Relaxed structures: Fm-3m Pt(110) on P63/m Nb3S4(10-10)

6 cells of Pt(110) on 2 of Nb3S4(10-10), with [1-1-1] along [0001]; the film is strained by −0.5% and −0.7% in the plane and +1.2% along its normal. The learned potential PET-MAD placed the film on the substrate, for up to three pairs of terminations. DFT then relaxed up to 6 Å on each side of the interface, with the rest of the substrate held and the rest of the film rigid, and the same atoms of each slab alone.

The interface (Nb24Pt54S32), relaxed in r2SCAN+rVV10:
110
Lattice="6.7696 0 0 0 9.5864 0 0 0 40.96" pbc="T T F"
S 2.54 1.791 6.617
S 5.924 1.791 6.617
S 0.848 4.769 6.894
S 4.232 4.769 6.894
S 0.848 8.278 7.111
S 4.233 8.278 7.111
Nb 2.542 6.546 7.532
Nb 5.927 6.546 7.532
Nb 0.848 1.137 8.24
Nb 4.233 1.137 8.24
Nb 2.536 3.453 8.403
Nb 5.921 3.453 8.403
Nb 0.847 7.574 9.533
Nb 4.232 7.574 9.533
S 2.539 5.769 9.794
S 5.924 5.769 9.794
S 2.537 9.514 9.785
S 5.922 9.514 9.785
S 0.844 2.796 10.071
S 4.229 2.796 10.071
Nb 0.846 0.68 11.618
Nb 4.231 0.68 11.618
S 0.846 7.823 12.076
S 4.231 7.823 12.076
S 2.539 1.763 13.031
S 5.923 1.763 13.031
Nb 2.539 8.906 13.489
Nb 5.923 8.906 13.489
S 2.539 6.722 14.939
S 5.923 6.722 14.939
S 0.846 0 15.321
S 4.231 0 15.321
S 0.846 3.691 15.416
S 4.231 3.691 15.416
Nb 2.539 1.927 15.647
Nb 5.923 1.927 15.647
Nb 0.834 6.029 16.586
Nb 4.24 6.044 16.572
Nb 2.566 8.34 16.81
Nb 5.897 8.33 16.843
Nb 4.27 2.851 17.718
Nb 0.835 2.86 17.764
S 2.554 1.116 18.011
S 5.936 1.087 18.003
S 2.558 4.775 18.054
S 5.927 4.811 18.14
S 4.2 7.634 18.497
S 0.878 7.687 18.456
Nb 1.006 5.529 19.83
Nb 3.898 5.555 20.009
S 4.338 3.102 20.247
S 0.935 3.09 20.468
S 5.88 6.452 21.103
S 2.313 6.529 21.578
Nb 5.837 4.081 21.933
Nb 2.961 2.374 22.076
Pt 3.349 4.954 23.015
Pt 1.383 8.021 23.143
Pt 3.395 0.193 23.161
Pt 5.544 1.802 23.292
Pt 5.745 6.552 23.34
Pt 1.068 3.366 23.419
Pt 1.132 0.869 24.511
Pt 5.681 8.94 24.515
Pt 5.57 4.17 24.638
Pt 3.362 2.58 24.689
Pt 1.207 5.737 24.711
Pt 3.464 7.342 24.658
Pt 5.656 6.552 26.043
Pt 1.161 8.157 26.008
Pt 3.434 0.16 26.053
Pt 5.695 1.732 26.076
Pt 1.129 3.334 26.138
Pt 3.381 4.938 26.111
Pt 1.164 0.924 27.441
Pt 5.679 8.929 27.431
Pt 3.419 2.528 27.481
Pt 5.656 4.156 27.464
Pt 1.133 5.781 27.483
Pt 3.403 7.357 27.469
Pt 3.409 0.152 28.883
Pt 5.665 1.75 28.883
Pt 1.152 3.348 28.883
Pt 3.409 4.945 28.883
Pt 5.665 6.543 28.883
Pt 1.152 8.141 28.883
Pt 1.153 0.951 30.261
Pt 3.41 2.549 30.261
Pt 5.666 4.147 30.261
Pt 1.153 5.745 30.261
Pt 3.41 7.342 30.261
Pt 5.666 8.94 30.261
Pt 3.411 0.153 31.664
Pt 5.668 1.751 31.664
Pt 1.155 3.349 31.664
Pt 3.411 4.946 31.664
Pt 5.668 6.544 31.664
Pt 1.155 8.142 31.664
Pt 1.157 0.949 33.164
Pt 3.413 2.547 33.164
Pt 5.67 4.144 33.164
Pt 1.157 5.742 33.164
Pt 3.413 7.34 33.164
Pt 5.67 8.938 33.164
Pt 3.415 0.15 34.366
Pt 5.671 1.748 34.366
Pt 1.158 3.346 34.366
Pt 3.415 4.943 34.366
Pt 5.671 6.541 34.366
Pt 1.158 8.139 34.366

The strained slab of Fm-3m Pt(110) alone (Pt54), relaxed in r2SCAN+rVV10:
54
Lattice="6.7696 0 0 0 9.5864 0 0 0 24" pbc="T T F"
Pt 3.43 0.156 6.543
Pt 5.686 1.754 6.543
Pt 1.173 3.351 6.543
Pt 3.429 4.949 6.543
Pt 5.685 6.547 6.543
Pt 1.172 8.145 6.543
Pt 1.172 0.954 7.73
Pt 3.429 2.552 7.729
Pt 5.685 4.15 7.729
Pt 1.171 5.748 7.728
Pt 3.428 7.345 7.73
Pt 5.685 8.943 7.73
Pt 3.426 0.155 9.246
Pt 5.682 1.752 9.246
Pt 1.169 3.35 9.246
Pt 3.426 4.948 9.246
Pt 5.682 6.545 9.246
Pt 1.169 8.143 9.246
Pt 1.169 0.953 10.591
Pt 3.425 2.551 10.591
Pt 5.682 4.149 10.591
Pt 1.169 5.747 10.591
Pt 3.425 7.344 10.591
Pt 5.682 8.942 10.591
Pt 3.425 0.155 12.008
Pt 5.682 1.753 12.008
Pt 1.169 3.35 12.008
Pt 3.425 4.948 12.008
Pt 5.682 6.546 12.008
Pt 1.169 8.144 12.008
Pt 1.169 0.955 13.386
Pt 3.426 2.552 13.386
Pt 5.683 4.15 13.386
Pt 1.169 5.748 13.386
Pt 3.426 7.346 13.386
Pt 5.683 8.943 13.386
Pt 3.428 0.156 14.789
Pt 5.684 1.754 14.789
Pt 1.171 3.352 14.789
Pt 3.428 4.949 14.789
Pt 5.684 6.547 14.789
Pt 1.171 8.145 14.789
Pt 1.173 0.952 16.289
Pt 3.43 2.55 16.289
Pt 5.686 4.147 16.289
Pt 1.173 5.745 16.289
Pt 3.43 7.343 16.289
Pt 5.686 8.941 16.289
Pt 3.431 0.153 17.491
Pt 5.688 1.751 17.491
Pt 1.175 3.349 17.491
Pt 3.431 4.946 17.491
Pt 5.688 6.544 17.491
Pt 1.175 8.142 17.491

The interface (Nb24Pt54S32), relaxed in r2SCAN+rVV10:
110
Lattice="6.7696 0 0 0 9.5864 0 0 0 40.96" pbc="T T F"
Nb 0.849 5.405 6.548
Nb 4.234 5.405 6.548
S 0.851 3.073 6.766
S 4.236 3.073 6.766
S 2.539 6.633 7.823
S 5.924 6.633 7.823
Nb 2.545 4.138 8.242
Nb 5.93 4.138 8.242
S 2.54 1.959 9.705
S 5.925 1.959 9.705
S 0.846 4.811 10.105
S 4.231 4.811 10.105
S 0.847 8.518 10.216
S 4.232 8.518 10.216
Nb 2.54 6.75 10.446
Nb 5.925 6.75 10.446
Nb 0.849 1.276 11.356
Nb 4.234 1.276 11.356
Nb 2.539 3.545 11.614
Nb 5.924 3.545 11.614
Nb 0.846 7.66 12.547
Nb 4.231 7.66 12.547
S 2.539 5.895 12.778
S 5.923 5.895 12.778
S 2.539 0 12.873
S 5.923 0 12.873
S 0.846 2.865 13.255
S 4.231 2.865 13.255
Nb 0.846 0.68 14.705
Nb 4.231 0.68 14.705
S 0.846 7.823 15.163
S 4.231 7.823 15.163
S 2.539 1.763 16.118
S 5.923 1.763 16.118
Nb 2.539 8.906 16.576
Nb 5.923 8.906 16.576
S 5.907 6.719 18.018
S 2.512 6.694 18.067
S 0.834 0.027 18.369
S 4.236 0.004 18.396
S 4.233 3.662 18.506
S 0.836 3.685 18.583
Nb 2.514 1.912 18.73
Nb 5.944 1.892 18.729
Nb 0.757 6.006 19.704
Nb 4.251 5.97 19.678
Nb 2.459 8.425 19.845
Nb 5.969 8.371 19.858
Nb 4.25 2.875 20.865
Nb 0.743 2.958 20.942
S 2.581 1.069 21.097
S 5.922 1.121 21.197
S 5.9 4.814 21.211
S 2.516 4.839 21.302
S 4.218 7.687 21.33
S 0.932 7.674 21.557
Pt 6.512 9.326 23.154
Pt 1.892 1.468 23.26
Pt 1.863 6.122 23.265
Pt 6.413 4.513 23.378
Pt 4.157 2.988 23.485
Pt 4.181 7.743 23.517
Pt 4.186 0.578 24.649
Pt 6.427 2.101 24.656
Pt 1.903 3.79 24.719
Pt 4.147 5.361 24.743
Pt 6.444 6.947 24.717
Pt 1.895 8.565 24.676
Pt 1.915 1.363 26.055
Pt 6.421 4.534 26.112
Pt 1.9 6.173 26.145
Pt 4.162 7.768 26.139
Pt 6.43 9.339 26.099
Pt 4.173 2.944 26.201
Pt 4.166 0.55 27.512
Pt 6.44 2.139 27.518
Pt 1.899 3.75 27.532
Pt 4.165 5.359 27.537
Pt 6.424 6.95 27.532
Pt 1.9 8.566 27.525
Pt 1.908 1.357 28.941
Pt 4.165 2.955 28.941
Pt 6.421 4.553 28.941
Pt 1.908 6.15 28.941
Pt 4.165 7.748 28.941
Pt 6.421 9.346 28.941
Pt 4.165 0.559 30.319
Pt 6.422 2.157 30.319
Pt 1.909 3.755 30.319
Pt 4.165 5.352 30.319
Pt 6.422 6.95 30.319
Pt 1.909 8.548 30.319
Pt 1.911 1.358 31.722
Pt 4.167 2.956 31.722
Pt 6.423 4.554 31.722
Pt 1.911 6.152 31.722
Pt 4.167 7.749 31.722
Pt 6.423 9.347 31.722
Pt 4.169 0.556 33.222
Pt 6.426 2.154 33.222
Pt 1.913 3.752 33.222
Pt 4.169 5.35 33.222
Pt 6.426 6.947 33.222
Pt 1.913 8.545 33.222
Pt 1.914 1.355 34.425
Pt 4.17 2.953 34.425
Pt 6.427 4.551 34.425
Pt 1.914 6.149 34.425
Pt 4.17 7.746 34.425
Pt 6.427 9.344 34.425
